Relaxed structures from a DFT study of the gas-phase ligand exchange AlH(CH3)2 + AlI3 → Al(CH3)2I + AlHI2

They can include metastable forms and fragments. Learned potentials proposed many of the starting structures.

A free molecule (1 Al, 2 C, 6 H and 1 I atoms, singlet), relaxed in ωB97X-D3(BJ):
10
pbc="F F F"
Al -0.269 -0.441 -0.15
C 1.667 -0.532 -0.254
H 2.048 -1.349 0.382
H 1.99 -0.763 -1.283
H 2.158 0.404 0.058
C -1.345 1.062 0.438
H -2.027 0.758 1.25
H -1.985 1.422 -0.386
H -0.739 1.91 0.794
I -1.496 -2.472 -0.848

A free molecule (1 Al, 1 H and 2 I atoms, singlet), relaxed in ωB97X-D3(BJ):
4
pbc="F F F"
Al 0.078 0.002 0.22
H 0.609 0.009 1.694
I -2.136 -0.866 -0.308
I 1.448 0.856 -1.606

An intermediate (2 Al, 2 C, 7 H and 3 I atoms, singlet), relaxed in ωB97X-D3(BJ):
14
pbc="F F F"
Al -0.057 0.448 0.187
C 1.594 1.1 0.967
H 1.4 1.66 1.898
H 2.128 1.778 0.28
H 2.273 0.268 1.215
C -1.589 1.364 -0.569
H -2.122 1.948 0.2
H -1.29 2.065 -1.367
H -2.307 0.649 -1.001
H 0.409 -0.759 -0.983
Al 0.049 -2.313 -0.484
I 2.161 -3.489 -0.113
I -1.673 -3.2 -1.977
I -0.975 -1.518 1.748

The reactants' complex (2 Al, 2 C, 7 H and 3 I atoms, singlet), relaxed in ωB97X-D3(BJ):
14
pbc="F F F"
Al 0.096 -0.658 -0.996
C 1.972 -0.173 -0.968
H 2.317 0.063 0.051
H 2.176 0.704 -1.606
H 2.593 -1.004 -1.344
C -1.113 0.888 -0.094
H -1.244 1.676 0.674
H -0.437 1.424 -0.789
H -2.09 0.754 -0.578
H -0.789 -1.004 -2.253
Al -0.928 -0.269 1.602
I -0.241 -2.614 0.753
I 0.884 0.616 3.009
I -3.193 -0.403 2.539
